Relaxed surfaces of GeCu2S2Se (Cc)

Miller indices refer to the conventional cell with roughly a = 6.5 Å, b = 11.4 Å, c = 6.6 Å, beta = 108.5°. A slab's termination, or an adsorbate's site, needn't be the most stable one. Unless it was free, the lattice is the bulk crystal's, which may come from another functional.

A (001) slab (8 Cu, 4 Ge, 8 S and 4 Se atoms), relaxed in r2SCAN+rVV10 with the first 12 atoms held:
24
Lattice="6.5038 0 0 3.2519 5.6724 0 0 0 24.2896" pbc="T T F"
Se 2.213 0.99 10.173
S 5.421 2.85 10.171
S 8.656 4.719 10.182
Ge 4.274 4.635 10.826
Cu 4.513 0.952 11.017
Cu 7.523 2.944 11.014
S 4.342 0.953 13.284
S 7.61 2.823 13.273
Se 4.403 4.683 13.275
Ge 6.463 1.037 13.928
Cu 3.209 2.728 14.116
Cu 6.703 4.721 14.118
Se 6.505 4.682 6.958
S 6.48 0.933 7.133
S 3.211 2.792 7.12
Ge 2.126 0.946 7.686
Cu 5.367 2.766 7.852
Cu 8.725 4.706 7.855
Se 6.58 0.98 16.344
S 3.293 3.002 16.38
S 6.704 4.793 16.39
Cu 2.414 1.024 16.509
Cu 5.457 3.025 16.545
Ge 8.707 4.685 17.577

A (010) slab (8 Cu, 4 Ge, 8 S and 4 Se atoms), relaxed in r2SCAN+rVV10:
24
Lattice="6.5038 0 0 2.1245 6.2029 0 0 0 23.5814" pbc="T T F"
Se 4.261 3.105 6.805
S 0.016 0.027 6.934
Cu 6.213 2.105 7.632
Ge 3.98 5.257 7.585
Cu 7.525 5.419 8.747
S 3.289 0.078 8.903
Cu 3.307 2.387 8.927
S 1.131 3.161 8.997
Se 0.08 0.09 10.772
Ge 6.474 2.541 10.784
S 4.34 3.145 10.833
Cu 4.514 5.421 10.826
S 3.278 0.044 12.749
Cu 3.452 2.319 12.755
Se 1.142 3.192 12.81
Ge 7.536 5.643 12.797
S 0.069 0.059 14.585
S 4.351 3.179 14.678
Cu 4.369 5.488 14.654
Cu 6.463 2.317 14.834
Cu 7.275 5.206 15.949
Ge 2.918 2.155 15.997
S 1.078 3.129 16.647
Se 3.199 0.004 16.776

A (110) slab (16 Cu, 8 Ge, 16 S and 8 Se atoms), relaxed in r2SCAN+rVV10 with the first 16 atoms held:
48
Lattice="8.4807 0 0 -0.0281 9.9778 0 0 0 24.9573" pbc="T T F"
Se 2.752 2.226 11.251
Se 6.978 7.215 11.251
Cu 6.127 4.935 11.43
Cu 1.873 9.924 11.43
S 7.872 3.652 12.088
S 3.617 8.641 12.088
Cu 7.1 1.556 12.479
Cu 2.846 6.545 12.479
S 0.256 0.06 12.981
S 4.482 5.049 12.981
Cu 3.7 2.965 13.386
Cu 7.926 7.954 13.386
S 5.334 1.467 13.89
S 1.079 6.456 13.89
Cu 0.35 4.317 14.031
Cu 4.577 9.306 14.031
S 3.684 1.637 7.449
S 8.112 6.456 7.459
Cu 6.186 7.275 7.765
Cu 7.261 4.566 8.33
Cu 2.92 9.729 8.258
S 0.303 2.923 8.44
S 4.313 7.958 8.491
Cu 8.092 0.966 9.188
Cu 3.843 5.91 9.189
S 1.051 9.341 9.345
Ge 4.329 2.309 9.356
S 5.319 4.329 9.351
Ge 0.165 7.293 9.446
Se 6.099 0.886 10.358
Ge 0.883 3.573 10.445
Se 1.86 5.811 10.389
Ge 5.141 8.646 10.492
S 1.906 2.874 14.792
S 6.117 7.853 14.775
Ge 1.051 0.811 14.903
Ge 5.319 5.768 14.917
Se 2.744 9.223 15.584
Se 7.117 4.391 15.769
Ge 6.143 2.187 15.853
Ge 1.712 6.955 15.969
Cu 3.292 3.333 16.418
Cu 7.508 8.392 16.379
Se 7.924 0.75 16.692
Se 3.666 5.71 16.699
Cu 3.696 0.671 17.026
S 0.316 7.047 17.568
S 4.832 2.316 17.678

A (13-1) slab (16 Cu, 8 Ge, 16 S and 8 Se atoms), relaxed in r2SCAN+rVV10 with the first 24 atoms held:
48
Lattice="7.593 0 0 -1.9663 9.7822 0 0 0 24.2535" pbc="T T F"
S -0.075 1.572 10.151
Se 3.749 1.638 10.153
S 1.801 4.836 10.18
S 5.598 4.852 10.158
S -0.12 8.084 10.164
Se 3.704 8.108 10.225
Cu -0.094 5.91 10.795
Ge 1.675 2.73 10.872
Cu 5.765 2.75 10.992
Cu 3.703 5.785 10.971
Ge 1.629 9.145 11.022
Cu 5.72 9.264 11.002
S 5.597 2.63 13.245
S 3.676 5.9 13.232
Se -0.093 5.966 13.234
S 1.756 9.18 13.239
Se 1.828 2.654 13.306
S 5.553 9.165 13.261
Cu 5.624 0.456 13.876
Ge 5.426 7.058 13.953
Cu 1.827 0.331 14.052
Ge -0.246 3.691 14.103
Cu 3.844 3.811 14.083
Cu 1.923 7.079 14.073
Se -0.113 3.791 6.975
S 5.626 0.495 7.089
S 3.695 3.776 7.119
S 1.767 7.044 7.104
Se 5.585 7.064 7.056
S 1.806 0.542 7.158
Cu 3.694 1.567 7.605
Cu -0.048 1.515 7.829
Ge 3.548 8.168 7.757
Ge 5.532 4.75 7.893
Cu 1.859 4.907 7.859
Cu 0.029 8.271 7.876
Se 5.489 0.405 16.304
S 1.883 0.536 16.326
S -0.091 3.711 16.343
S 1.893 6.968 16.35
S 3.67 3.579 16.359
Se 5.596 7.025 16.363
Cu -0.069 1.491 16.509
Cu 5.522 4.687 16.487
Cu 1.851 4.783 16.48
Cu 0.077 8.156 16.464
Ge 3.599 1.559 17.576
Ge 3.548 8.036 17.597
